Relaxed structures from a DFT study of these cases:
- bis(ethylbenzene)molybdenum adsorbed on a full inhibitor layer of 3-hexyne (bound by hexyne → C6H9* + ½ H2; 3.4 per nm²) on bare W(110)
- the reaction Mo(PhEt)2 → C16H19Mo* + H* (by C-H scission; Mo(PhEt)2 = bis(ethylbenzene)molybdenum) at a full inhibitor layer of 3-hexyne (bound by hexyne → C6H9* + ½ H2; 3.4 per nm²) on bare W(110)
- bis(ethylbenzene)molybdenum adsorbed on a full inhibitor layer of 3-hexyne (bound by hexyne → C6H9* + ½ H2; 3.4 per nm²), less one molecule per cell, on bare W(110)
- the reaction Mo(PhEt)2 → C16H19Mo* + H* (by C-H scission; Mo(PhEt)2 = bis(ethylbenzene)molybdenum) at a full inhibitor layer of 3-hexyne (bound by hexyne → C6H9* + ½ H2; 3.4 per nm²), less one molecule per cell, on bare W(110)

They can include metastable forms and reference structures, such as a clean host or a free molecule. Learned potentials proposed many of the starting structures, and made any amorphous part.

A slab (C46H65MoW84), relaxed in r2SCAN+rVV10 with the first 42 atoms held:
196
Lattice="12.9382 0 0 -5.9863 11.47 0 0 0 32.5" pbc="T T F"
W 3.862 0.273 6
W 11.586 0.819 6
W 6.373 1.365 6
W 1.159 1.912 6
W 8.883 2.458 6
W 3.669 3.004 6
W -1.545 3.55 6
W 6.179 4.096 6
W 0.965 4.643 6
W 8.69 5.189 6
W 3.476 5.735 6
W -1.738 6.281 6
W 5.986 6.827 6
W 0.772 7.374 6
W 8.497 7.92 6
W 3.283 8.466 6
W -1.931 9.012 6
W 5.793 9.558 6
W 0.579 10.104 6
W -4.635 10.651 6
W 3.09 11.197 6
W 0 0 8.235
W 7.724 0.546 8.235
W 2.51 1.092 8.235
W 10.235 1.639 8.235
W 5.021 2.185 8.235
W -0.193 2.731 8.235
W 7.531 3.277 8.235
W 2.317 3.823 8.235
W 10.042 4.37 8.235
W 4.828 4.916 8.235
W -0.386 5.462 8.235
W 7.338 6.008 8.235
W 2.124 6.554 8.235
W -3.09 7.101 8.235
W 4.635 7.647 8.235
W -0.579 8.193 8.235
W 7.145 8.739 8.235
W 1.931 9.285 8.235
W -3.283 9.832 8.235
W 4.441 10.378 8.235
W -0.772 10.924 8.235
W 8.518 7.915 10.442
W -4.638 10.644 10.432
W 3.85 0.293 10.475
W 11.561 0.801 10.494
W 6.364 1.362 10.471
W 1.156 1.918 10.483
W 8.883 2.434 10.462
W 3.673 3.027 10.454
W -1.54 3.553 10.475
W 6.173 4.084 10.483
W 0.973 4.654 10.492
W 8.689 5.171 10.462
W 3.474 5.74 10.465
W -1.734 6.292 10.454
W 5.99 6.822 10.482
W 0.776 7.374 10.475
W 3.302 8.472 10.516
W -1.924 9.026 10.484
W 5.809 9.561 10.463
W 0.578 10.1 10.479
W 3.07 11.184 10.486
W 2.519 1.099 12.612
W 10.039 4.365 12.598
W 7.361 6.003 12.644
W -3.097 7.062 12.628
W 7.123 8.734 12.618
W -3.307 9.839 12.631
W 0.058 0.039 12.695
W 7.736 0.528 12.668
W 10.204 1.678 12.664
W 4.981 2.185 12.733
W -0.203 2.736 12.68
W 7.545 3.279 12.657
W 2.331 3.826 12.677
W 4.841 4.945 12.669
W -0.418 5.444 12.675
W 2.161 6.578 12.743
W 4.656 7.657 12.692
W -0.584 8.177 12.667
W -0.764 10.97 12.74
W 1.881 9.275 12.766
W 4.461 10.384 12.77
C -1.626 9.551 14.092
C 6.225 10.153 14.14
C 5.846 3.537 14.16
C 0.6 3.99 14.23
C 6.637 4.718 14.231
C 1.232 5.263 14.161
C -2.381 8.355 14.173
C 2.83 10.585 14.226
C 9.4 0.417 14.257
C 5.556 8.9 14.265
C -0.905 10.482 14.925
C 6.838 11.202 14.92
C 5.156 2.544 14.954
C 1.779 6.322 14.979
H 2.96 8.678 15.116
C 2.321 9.552 15.079
H 1.045 7.081 15.238
H 0.036 10.057 15.214
H -4.184 10.291 15.245
H 3.409 3.736 15.265
H -3.23 6.747 15.311
H 12.117 0.408 15.393
H 5.804 1.808 15.418
H 10.516 1.881 15.37
H -0.158 2.345 15.383
H 7.512 6.279 15.412
H 8.091 2.502 15.512
C 7.252 5.221 15.538
C -2.782 7.733 15.503
H 3.579 0.353 15.634
C 9.744 1.119 15.566
C 0.266 3.341 15.568
H 8.216 4.711 15.642
H 4.766 7.439 15.623
C 5.466 8.276 15.652
C 3.965 2.952 15.783
H 3.684 5.649 15.763
H 6.446 7.826 15.842
C -4.889 10.944 15.765
H 3.271 2.127 15.938
H -1.589 4.411 15.879
H -3.583 8.339 15.947
H 1.614 0.414 15.964
H -0.821 6.997 15.984
C -1.616 11.2 16.031
H 1.207 3.163 16.101
C 2.739 6.063 16.111
C 8.56 1.816 16.222
H 10.192 0.398 16.258
C -0.681 4.154 16.436
C 1.683 9.783 16.435
H 7.8 1.104 16.545
C -1.619 7.564 16.467
H 1.134 10.718 16.517
H 5.049 0.367 16.605
H 2.948 6.993 16.648
H 4.274 9.837 16.56
H 1.007 8.967 16.709
H -5.117 10.493 16.741
H -2.077 10.499 16.74
H 4.244 3.339 16.771
C 6.449 5.032 16.818
H -0.21 5.083 16.758
H 2.322 5.358 16.845
H 5.462 5.491 16.756
H -1.21 8.529 16.766
C 5.125 9.21 16.807
H 6.316 3.971 17.034
H 8.887 2.39 17.094
H 5.958 9.866 17.055
H 2.461 9.809 17.209
H -0.966 3.589 17.329
H -1.93 7.022 17.363
H 2.036 1.43 17.726
H 6.982 5.486 17.658
H 4.874 8.631 17.701
H -0.372 0.763 17.825
H -3.158 9.371 18.053
H 7.413 8.691 18.413
C 0.159 1.016 18.736
C 1.52 1.4 18.678
H 3.19 4.068 18.772
H 4.14 1.729 18.895
H -1.204 10.62 18.939
C -3.571 9.377 19.055
H -0.681 8.179 19.255
C 8.022 8.991 19.258
H 4.781 4.051 19.54
C 3.746 3.719 19.645
C 3.665 2.195 19.764
H 0.642 9.199 19.828
C 2.243 1.723 19.855
C -1.312 10.149 19.92
H 11.398 0.646 20.038
C 12.436 0.954 19.987
C -0.4 8.923 20.003
C -2.755 9.796 20.14
Mo -4.636 11.099 20.112
H 3.318 4.201 20.526
H 4.218 1.862 20.647
C 7.464 9.027 20.558
H 6.427 8.756 20.713
H -1.005 10.891 20.663
H -0.469 8.451 20.985
C 1.567 1.661 21.103
C 0.203 1.281 21.172
C -3.322 9.809 21.443
C -4.672 9.433 21.655
H 2.109 1.892 22.014
H -0.294 1.219 22.133
H -2.719 10.143 22.28
H 7.842 9.477 22.651

A slab (C46H65MoW84), relaxed in r2SCAN+rVV10 with the first 42 atoms held:
196
Lattice="12.9382 0 0 -5.9863 11.47 0 0 0 32.5" pbc="T T F"
W 3.862 0.273 6
W 11.586 0.819 6
W 6.373 1.365 6
W 1.159 1.912 6
W 8.883 2.458 6
W 3.669 3.004 6
W -1.545 3.55 6
W 6.179 4.096 6
W 0.965 4.643 6
W 8.69 5.189 6
W 3.476 5.735 6
W -1.738 6.281 6
W 5.986 6.827 6
W 0.772 7.374 6
W 8.497 7.92 6
W 3.283 8.466 6
W -1.931 9.012 6
W 5.793 9.558 6
W 0.579 10.104 6
W -4.635 10.651 6
W 3.09 11.197 6
W 0 0 8.235
W 7.724 0.546 8.235
W 2.51 1.092 8.235
W 10.235 1.639 8.235
W 5.021 2.185 8.235
W -0.193 2.731 8.235
W 7.531 3.277 8.235
W 2.317 3.823 8.235
W 10.042 4.37 8.235
W 4.828 4.916 8.235
W -0.386 5.462 8.235
W 7.338 6.008 8.235
W 2.124 6.554 8.235
W -3.09 7.101 8.235
W 4.635 7.647 8.235
W -0.579 8.193 8.235
W 7.145 8.739 8.235
W 1.931 9.285 8.235
W -3.283 9.832 8.235
W 4.441 10.378 8.235
W -0.772 10.924 8.235
W 3.677 3.027 10.439
W -4.635 10.643 10.429
W 3.852 0.292 10.465
W 11.563 0.799 10.484
W 6.371 1.371 10.458
W 1.161 1.917 10.472
W 8.89 2.455 10.47
W -1.538 3.545 10.493
W 6.179 4.09 10.475
W 0.967 4.653 10.493
W 8.69 5.176 10.473
W 3.471 5.743 10.454
W -1.746 6.272 10.493
W 5.989 6.828 10.48
W 0.766 7.369 10.475
W 8.521 7.918 10.454
W 3.299 8.469 10.512
W -1.926 9.015 10.489
W 5.807 9.56 10.459
W 0.572 10.098 10.47
W 3.064 11.188 10.477
W 2.525 1.098 12.598
W 4.833 4.961 12.64
W 7.362 6.03 12.622
W 7.113 8.748 12.624
W -3.302 9.845 12.638
W 0.065 0.041 12.676
W 7.742 0.539 12.653
W 10.202 1.664 12.662
W 4.98 2.186 12.706
W -0.16 2.721 12.671
W 7.546 3.299 12.666
W 2.333 3.823 12.658
W -0.39 5.458 12.698
W 2.157 6.572 12.735
W -3.094 7.089 12.67
W 4.652 7.672 12.706
W -0.595 8.18 12.687
W 1.867 9.255 12.735
W -0.777 10.992 12.702
W 10.041 4.375 12.808
W 4.46 10.385 12.758
H 11.05 2.911 13.763
C 5.829 3.546 14.132
C -1.575 9.585 14.074
C 6.181 10.208 14.131
C 6.57 4.755 14.188
C 1.305 5.224 14.18
C 2.742 10.581 14.151
C 9.426 0.358 14.253
C 0.693 3.938 14.253
C -2.402 8.435 14.253
C 5.572 8.921 14.303
C 5.148 2.547 14.918
C -0.891 10.564 14.89
C 6.796 11.262 14.911
C -2.472 5.011 14.954
C 1.828 6.333 14.955
C 2.314 9.508 15.017
H -1.404 5.218 15.13
H -2.951 5.971 15.133
H 3.066 8.732 15.055
H 0.104 10.221 15.102
H 12.079 0.51 15.322
H 3.45 3.776 15.319
H 6.958 6.496 15.331
H 1.047 7.018 15.279
H -4.235 10.391 15.303
H 5.804 1.806 15.357
H 7.935 2.127 15.453
H 0.892 2.235 15.496
C 7.018 5.419 15.475
H 3.815 5.736 15.499
C 0.433 3.222 15.581
H 8.077 5.225 15.592
C 9.606 0.789 15.696
H -0.638 3.028 15.668
C -2.744 8.178 15.724
C 5.697 8.379 15.732
H 3.482 0.196 15.785
H 10.456 1.458 15.794
H 3.212 2.107 15.789
C 3.949 2.909 15.752
H -3.545 7.442 15.818
H 5.273 7.379 15.785
C -4.996 10.964 15.833
H 10.512 3.104 15.938
H 8.942 3.793 15.88
C 2.967 6.264 15.931
H 6.779 8.262 15.875
C 9.984 4.042 16.052
H -3.166 9.102 16.121
C -1.56 11.213 16.065
H 1.456 0.414 16.193
C 8.337 1.451 16.213
H 3.298 7.271 16.178
H -1.152 6.818 16.329
H 3.853 11.377 16.296
H 7.568 0.708 16.424
H -0.731 8.527 16.383
C 1.705 9.613 16.407
H 5.051 0.517 16.512
C -1.53 7.812 16.566
H 0.9 10.325 16.556
H 5.223 5.167 16.687
H 1.339 8.635 16.727
H -5.296 10.388 16.721
H 4.217 3.154 16.79
H 2.007 4.02 16.826
C 6.297 5.016 16.752
C 0.931 3.896 16.85
H 2.703 5.79 16.883
C 5.185 9.196 16.909
H 5.498 10.237 16.851
H -1.762 10.483 16.861
H 6.48 3.962 16.976
H 0.469 4.873 17.008
H 4.103 9.167 16.982
H 8.532 2.03 17.116
H 2.476 9.902 17.131
H 8.808 6.162 17.44
C 10.181 4.488 17.486
H 6.674 5.602 17.593
H -1.769 7.834 17.631
H 0.697 3.27 17.713
H 5.586 8.774 17.835
H -1.417 2.857 17.949
C 9.531 5.62 18.035
C -1.865 3.769 18.323
H 9.045 0.468 18.511
H 6.987 2.072 18.551
C -3.066 6.111 19.323
C 7.443 2.504 19.434
H 6.129 4.229 19.443
C 8.975 0.471 19.6
Mo 9.205 3.977 19.623
C -1.496 4.255 19.605
H 1.049 10.965 19.625
H -3.549 7.001 19.708
H 2.412 9.848 19.718
H 9.983 0.287 19.984
C 6.942 3.725 19.95
C 2.045 10.822 20.048
C 8.508 1.818 20.081
C -2.079 5.45 20.092
H -0.772 3.718 20.206
C 7.511 4.292 21.11
H -1.815 5.821 21.075
H 1.948 10.803 21.135
C 9.071 2.399 21.244
H 7.146 5.239 21.489
H 9.902 1.903 21.734
C 8.592 3.637 21.752
H 9.052 4.077 22.629

A slab (C46H65MoW84), relaxed in r2SCAN+rVV10 with the first 42 atoms held:
196
Lattice="12.9382 0 0 -5.9863 11.47 0 0 0 32.5" pbc="T T F"
W 3.862 0.273 6
W 11.586 0.819 6
W 6.373 1.365 6
W 1.159 1.912 6
W 8.883 2.458 6
W 3.669 3.004 6
W -1.545 3.55 6
W 6.179 4.096 6
W 0.965 4.643 6
W 8.69 5.189 6
W 3.476 5.735 6
W -1.738 6.281 6
W 5.986 6.827 6
W 0.772 7.374 6
W 8.497 7.92 6
W 3.283 8.466 6
W -1.931 9.012 6
W 5.793 9.558 6
W 0.579 10.104 6
W -4.635 10.651 6
W 3.09 11.197 6
W 0 0 8.235
W 7.724 0.546 8.235
W 2.51 1.092 8.235
W 10.235 1.639 8.235
W 5.021 2.185 8.235
W -0.193 2.731 8.235
W 7.531 3.277 8.235
W 2.317 3.823 8.235
W 10.042 4.37 8.235
W 4.828 4.916 8.235
W -0.386 5.462 8.235
W 7.338 6.008 8.235
W 2.124 6.554 8.235
W -3.09 7.101 8.235
W 4.635 7.647 8.235
W -0.579 8.193 8.235
W 7.145 8.739 8.235
W 1.931 9.285 8.235
W -3.283 9.832 8.235
W 4.441 10.378 8.235
W -0.772 10.924 8.235
W 3.671 3.028 10.433
W -4.634 10.639 10.429
W 3.851 0.286 10.458
W 11.563 0.799 10.479
W 6.373 1.368 10.453
W 1.16 1.917 10.47
W 8.888 2.454 10.466
W -1.536 3.548 10.483
W 6.18 4.089 10.469
W 0.967 4.656 10.495
W 8.691 5.181 10.479
W 3.467 5.747 10.453
W -1.748 6.278 10.497
W 5.989 6.828 10.484
W 0.768 7.371 10.481
W 8.522 7.916 10.462
W 3.3 8.472 10.518
W -1.93 9.01 10.497
W 5.809 9.56 10.459
W 0.576 10.095 10.472
W 3.066 11.19 10.479
W 2.523 1.095 12.592
W 4.816 4.955 12.626
W 7.348 6.017 12.632
W 7.118 8.739 12.631
W -3.29 9.836 12.642
W 0.066 0.047 12.66
W 7.75 0.543 12.653
W 10.207 1.675 12.652
W 4.982 2.172 12.665
W -0.163 2.727 12.664
W 7.535 3.304 12.675
W 2.321 3.823 12.663
W -0.381 5.467 12.69
W -3.087 7.076 12.724
W 4.656 7.681 12.709
W -0.587 8.185 12.694
W -0.768 10.99 12.698
W 10.03 4.369 12.764
W 2.169 6.576 12.756
W 1.88 9.265 12.751
W 4.467 10.391 12.76
H 11.013 2.953 13.763
C 5.781 3.525 14.103
C -1.559 9.601 14.083
C 6.232 10.209 14.123
C 6.504 4.743 14.203
C 1.297 5.226 14.191
C 2.782 10.592 14.178
C 9.433 0.389 14.251
C 0.65 3.958 14.252
C -2.394 8.463 14.286
C 5.56 8.96 14.308
C -2.58 5.203 14.831
C 5.115 2.494 14.862
H -2.99 6.219 14.909
C -0.849 10.566 14.895
C 6.832 11.281 14.891
C 1.838 6.314 14.983
H -1.511 5.349 15.063
H 3.065 8.727 15.089
C 2.346 9.535 15.053
H 0.146 10.203 15.075
H -4.153 10.484 15.225
H 12.099 0.499 15.326
H 5.789 1.778 15.313
H 3.444 3.735 15.334
H 1.07 7.016 15.3
H 0.478 2.204 15.445
H 3.077 2.03 15.461
H 7.992 2.257 15.469
C 6.638 5.433 15.547
H 5.921 6.239 15.511
C 3.859 2.773 15.64
C 0.27 3.269 15.566
H 3.828 5.715 15.597
H 7.612 5.932 15.6
C 9.658 0.911 15.66
H 10.478 1.631 15.667
H -0.816 3.34 15.677
H 8.666 4.273 15.801
C -2.693 8.248 15.775
C 5.606 8.46 15.753
C -4.919 11.029 15.776
H 3.556 0.162 15.92
H -3.517 7.55 15.921
H 4.987 7.575 15.852
H 6.643 8.13 15.891
H 10.148 3.401 15.992
C 9.723 4.402 15.999
C 2.938 6.193 16.007
H 1.507 0.502 16.115
C -1.456 11.199 16.115
C 8.397 1.559 16.206
H -3.055 9.197 16.171
H 9.965 0.083 16.303
H -1.143 6.823 16.338
H 3.214 7.191 16.348
H -0.636 8.507 16.319
H 7.628 0.814 16.41
C 1.728 9.677 16.433
H 5.168 0.515 16.522
C -1.459 7.84 16.566
H 0.958 10.431 16.556
H 4.029 2.798 16.726
H -5.16 10.445 16.676
H 2.013 3.714 16.78
C 0.933 3.763 16.845
H 5.298 4.334 16.825
C 6.343 4.631 16.805
H 1.311 8.722 16.759
H 5.75 10.353 16.83
H 6.957 3.736 16.905
H 2.637 5.642 16.903
C 5.253 9.391 16.903
H -1.573 10.46 16.918
H 4.184 9.566 16.956
H 8.608 2.115 17.122
H 0.644 4.789 17.077
H 2.501 9.934 17.169
C 9.949 4.975 17.383
H 8.292 6.377 17.433
H -1.641 7.901 17.64
H 0.632 3.125 17.682
H 6.525 5.252 17.683
H -1.322 3.669 17.766
H 5.556 8.922 17.844
C 9.165 6.009 17.954
C -1.89 4.502 18.146
H 11.016 1.557 18.198
H 8.861 0.524 18.769
H 7.23 2.233 18.787
H 5.342 11.424 18.877
C 10.945 0.951 19.103
C -3.42 6.613 19.189
C -1.504 5.108 19.367
C 9.498 0.878 19.582
C 7.727 2.719 19.619
Mo 9.292 4.41 19.606
H 8.91 7.414 19.591
H 6.227 4.277 19.795
H 11.597 1.4 19.855
H -0.641 4.737 19.909
C -2.265 6.18 19.887
C 8.937 2.17 20.121
C 7.149 3.877 20.197
H 9.421 0.127 20.378
H -1.994 6.638 20.83
C 9.575 2.83 21.203
C 7.779 4.506 21.295
H 10.51 2.444 21.592
H 7.353 5.402 21.729
C 8.999 3.986 21.793
H 9.506 4.484 22.611

A slab (C40H56MoW84), relaxed in r2SCAN+rVV10 with the first 42 atoms held:
181
Lattice="12.9382 0 0 -5.9863 11.47 0 0 0 30" pbc="T T F"
W 3.862 0.273 6
W 11.586 0.819 6
W 6.373 1.365 6
W 1.159 1.912 6
W 8.883 2.458 6
W 3.669 3.004 6
W -1.545 3.55 6
W 6.179 4.096 6
W 0.965 4.643 6
W 8.69 5.189 6
W 3.476 5.735 6
W -1.738 6.281 6
W 5.986 6.827 6
W 0.772 7.374 6
W 8.497 7.92 6
W 3.283 8.466 6
W -1.931 9.012 6
W 5.793 9.558 6
W 0.579 10.104 6
W -4.635 10.651 6
W 3.09 11.197 6
W 0 0 8.235
W 7.724 0.546 8.235
W 2.51 1.092 8.235
W 10.235 1.639 8.235
W 5.021 2.185 8.235
W -0.193 2.731 8.235
W 7.531 3.277 8.235
W 2.317 3.823 8.235
W 10.042 4.37 8.235
W 4.828 4.916 8.235
W -0.386 5.462 8.235
W 7.338 6.008 8.235
W 2.124 6.554 8.235
W -3.09 7.101 8.235
W 4.635 7.647 8.235
W -0.579 8.193 8.235
W 7.145 8.739 8.235
W 1.931 9.285 8.235
W -3.283 9.832 8.235
W 4.441 10.378 8.235
W -0.772 10.924 8.235
W 6.372 1.38 10.444
W -1.743 6.282 10.449
W 8.508 7.902 10.443
W 3.865 0.288 10.475
W 11.562 0.802 10.485
W 1.16 1.914 10.484
W 8.888 2.441 10.463
W 3.669 3.022 10.454
W -1.539 3.556 10.479
W 6.173 4.09 10.49
W 0.974 4.655 10.491
W 8.685 5.172 10.479
W 3.469 5.739 10.466
W 5.987 6.822 10.497
W 0.762 7.379 10.49
W 3.304 8.47 10.51
W -1.933 9.012 10.47
W 5.805 9.56 10.471
W 0.57 10.12 10.461
W -4.629 10.634 10.458
W 3.077 11.186 10.479
W 7.721 0.531 12.632
W 2.521 1.083 12.631
W 10.026 4.38 12.62
W -3.083 7.081 12.595
W -0.591 8.197 12.63
W 7.146 8.723 12.633
W -3.281 9.831 12.604
W -0.769 10.899 12.615
W 0.062 0.039 12.697
W 10.206 1.674 12.669
W 4.998 2.139 12.697
W -0.212 2.739 12.666
W 7.541 3.279 12.672
W 2.312 3.813 12.676
W 4.828 4.925 12.67
W -0.429 5.483 12.678
W 7.363 5.986 12.689
W 4.662 7.663 12.709
W 1.875 9.268 12.742
W 2.174 6.572 12.766
W 4.461 10.378 12.778
C 5.809 3.468 14.143
C 6.255 10.163 14.142
C 9.408 0.382 14.244
C 0.559 4.003 14.213
C 6.542 4.69 14.235
C 1.24 5.251 14.154
C 2.664 10.647 14.18
C 5.547 8.93 14.279
C 5.234 2.384 14.927
C 2.001 9.611 14.947
C 7.011 11.139 14.902
C 1.834 6.258 15.005
H -4.185 9.886 15.143
H 5.976 1.697 15.33
H 0.157 10.681 15.3
H 12.409 0.408 15.442
H 10.136 2.045 15.387
H -0.209 2.407 15.442
H 3.274 3.163 15.413
H 1.123 7.007 15.355
H 2.653 8.865 15.396
H -1.894 4.232 15.535
H 7.488 6.175 15.461
C 9.806 1.012 15.57
C 0.117 3.448 15.562
C 6.925 5.242 15.6
H 3.706 5.365 15.633
H 4.837 7.441 15.654
C 5.473 8.329 15.677
C -4.71 10.695 15.671
H 1.988 0.045 15.807
H 8.611 3.915 15.848
H 0.149 9.001 15.85
C 0.767 9.897 15.767
C 4.078 2.586 15.876
H 6.483 7.968 15.9
H -1.686 8.105 15.883
H 10.68 0.479 15.951
H 6.009 5.516 16.138
C 2.844 5.881 16.061
H 7.762 1.316 16.229
H 3.663 1.613 16.16
H 0.987 3.414 16.23
C -1.008 4.266 16.179
H -0.731 5.318 16.279
C 7.744 4.259 16.422
H 9.504 6.439 16.384
C 8.722 0.999 16.639
H 3.2 6.771 16.587
H 7.144 3.386 16.678
C -2.357 8.281 16.718
H 4.038 9.654 16.656
H -4.965 10.305 16.664
H 4.377 3.105 16.799
H 2.41 5.217 16.824
C 5.043 9.259 16.807
H 1.001 10.223 16.789
H 5.728 10.102 16.903
C -3.367 7.333 16.992
H 2.613 11.467 17.047
H -1.283 3.879 17.163
H 8.103 4.712 17.35
H -1.446 10.161 17.303
H 8.983 1.673 17.458
C -2.234 9.445 17.513
H 5.057 8.712 17.753
H 1.356 7.879 17.873
H 2.234 0.886 17.962
C 8.666 7.565 18.057
H 0.149 5.725 18.24
H 7.89 6.843 18.281
C -3.123 9.685 18.596
C -4.149 8.735 18.848
Mo -2.158 7.647 18.918
C 1.3 8.088 18.946
H 0.973 0.209 18.989
C 2.007 0.562 18.978
C -0.387 6.205 19.051
H 1.252 9.175 19.054
H -1.857 4.616 19.242
H 3.451 8.013 19.241
C -3.02 10.93 19.433
H -1.99 11.297 19.399
H 2.635 6.467 19.496
C 0.051 7.474 19.508
H 2.077 1.431 19.634
C -1.522 5.574 19.619
C 2.55 7.546 19.642
H 8.107 8.898 19.676
H -3.229 10.672 20.476
C -0.666 8.097 20.566
C -2.227 6.206 20.673
H 2.513 7.738 20.716
H -0.35 9.073 20.918
H 9.838 5.732 21.104
C -1.795 7.469 21.149
H -2.339 7.962 21.945

A slab (C40H56MoW84), relaxed in r2SCAN+rVV10 with the first 42 atoms held:
181
Lattice="12.9382 0 0 -5.9863 11.47 0 0 0 30" pbc="T T F"
W 3.862 0.273 6
W 11.586 0.819 6
W 6.373 1.365 6
W 1.159 1.912 6
W 8.883 2.458 6
W 3.669 3.004 6
W -1.545 3.55 6
W 6.179 4.096 6
W 0.965 4.643 6
W 8.69 5.189 6
W 3.476 5.735 6
W -1.738 6.281 6
W 5.986 6.827 6
W 0.772 7.374 6
W 8.497 7.92 6
W 3.283 8.466 6
W -1.931 9.012 6
W 5.793 9.558 6
W 0.579 10.104 6
W -4.635 10.651 6
W 3.09 11.197 6
W 0 0 8.235
W 7.724 0.546 8.235
W 2.51 1.092 8.235
W 10.235 1.639 8.235
W 5.021 2.185 8.235
W -0.193 2.731 8.235
W 7.531 3.277 8.235
W 2.317 3.823 8.235
W 10.042 4.37 8.235
W 4.828 4.916 8.235
W -0.386 5.462 8.235
W 7.338 6.008 8.235
W 2.124 6.554 8.235
W -3.09 7.101 8.235
W 4.635 7.647 8.235
W -0.579 8.193 8.235
W 7.145 8.739 8.235
W 1.931 9.285 8.235
W -3.283 9.832 8.235
W 4.441 10.378 8.235
W -0.772 10.924 8.235
W 6.372 1.38 10.443
W -1.743 6.282 10.45
W 8.508 7.902 10.443
W 3.865 0.288 10.475
W 11.562 0.802 10.486
W 1.16 1.913 10.484
W 8.888 2.441 10.463
W 3.669 3.022 10.454
W -1.539 3.556 10.479
W 6.173 4.09 10.49
W 0.974 4.655 10.491
W 8.685 5.172 10.479
W 3.468 5.739 10.466
W 5.987 6.822 10.497
W 0.762 7.379 10.49
W 3.304 8.47 10.51
W -1.933 9.012 10.47
W 5.805 9.561 10.472
W 0.57 10.12 10.46
W -4.629 10.634 10.459
W 3.077 11.187 10.479
W 7.721 0.532 12.631
W 2.521 1.082 12.632
W 10.026 4.38 12.62
W -3.082 7.081 12.596
W -0.591 8.197 12.63
W 7.146 8.723 12.633
W -3.28 9.831 12.605
W -0.769 10.9 12.615
W 0.062 0.038 12.7
W 10.206 1.674 12.669
W 4.998 2.139 12.697
W -0.211 2.738 12.667
W 7.542 3.279 12.67
W 2.313 3.813 12.676
W 4.828 4.924 12.67
W -0.429 5.482 12.68
W 7.364 5.986 12.688
W 4.661 7.663 12.707
W 1.875 9.268 12.74
W 2.174 6.572 12.766
W 4.459 10.379 12.777
C 5.811 3.469 14.143
C 6.251 10.162 14.143
C 9.406 0.383 14.245
C 0.563 4.002 14.213
C 6.546 4.69 14.233
C 1.24 5.253 14.156
C 2.66 10.649 14.18
C 5.544 8.93 14.275
C 5.238 2.383 14.927
C 1.988 9.618 14.944
C 7.006 11.137 14.906
C 1.835 6.258 15.007
H -4.198 9.878 15.154
H 5.983 1.698 15.328
H 0.134 10.682 15.264
H 12.404 0.407 15.444
H 10.129 2.047 15.389
H -0.23 2.404 15.417
H 3.28 3.162 15.418
H 7.505 6.175 15.449
H 1.125 7.007 15.357
H 2.632 8.87 15.401
C 9.802 1.013 15.571
C 0.125 3.433 15.556
H -1.859 4.284 15.568
C 6.935 5.246 15.594
H 3.712 5.374 15.638
H 4.812 7.439 15.633
C 5.454 8.322 15.668
C -4.719 10.691 15.679
H 1.983 0.038 15.815
C 0.748 9.913 15.752
H 10.679 0.483 15.95
C 4.083 2.581 15.878
H 8.618 3.917 15.851
H 6.459 7.952 15.899
H -1.723 8.133 15.879
H 0.137 9.014 15.853
H 6.022 5.53 16.132
C 2.841 5.876 16.066
H 7.758 1.31 16.236
H 3.668 1.607 16.157
H 1.003 3.359 16.21
C -0.971 4.262 16.209
C 7.75 4.264 16.421
H -0.659 5.299 16.355
H 9.504 6.455 16.471
C 8.721 0.995 16.643
H 3.185 6.762 16.607
H 4.025 9.665 16.63
H 7.148 3.392 16.677
C -2.368 8.316 16.732
H -4.977 10.305 16.674
H 4.384 3.094 16.804
H 2.408 5.197 16.815
C 5.019 9.249 16.798
H 0.973 10.266 16.766
H 5.718 10.077 16.917
C -3.359 7.364 17.057
H 2.616 11.462 17.05
H -1.255 3.84 17.176
H 8.105 4.719 17.349
H -1.457 10.214 17.256
H 8.983 1.669 17.462
C -2.23 9.495 17.503
H 5 8.69 17.737
H 2.228 0.932 17.947
H 1.454 8.139 17.951
C 8.708 7.604 18.148
H 0.324 5.953 18.218
H 7.947 6.878 18.41
C -3.087 9.747 18.609
Mo -2.094 7.722 18.937
C -4.096 8.792 18.911
H 1.005 0.263 19.024
C 2.035 0.624 18.975
C -0.245 6.378 19.037
C 1.335 8.36 19.015
H 1.194 9.441 19.101
H -1.624 4.705 19.171
H -1.944 11.383 19.347
H 3.465 8.486 19.422
C -2.969 11.008 19.42
C 0.117 7.655 19.538
H 2.117 1.505 19.614
C -1.347 5.669 19.577
H 2.784 6.869 19.643
C 2.593 7.936 19.777
H 8.187 8.964 19.759
H -3.144 10.768 20.474
C -2.095 6.227 20.644
C -0.641 8.204 20.609
H 2.482 8.124 20.847
H -0.381 9.184 20.994
H -2.943 5.692 21.052
C -1.736 7.495 21.164
H -2.309 7.931 21.973
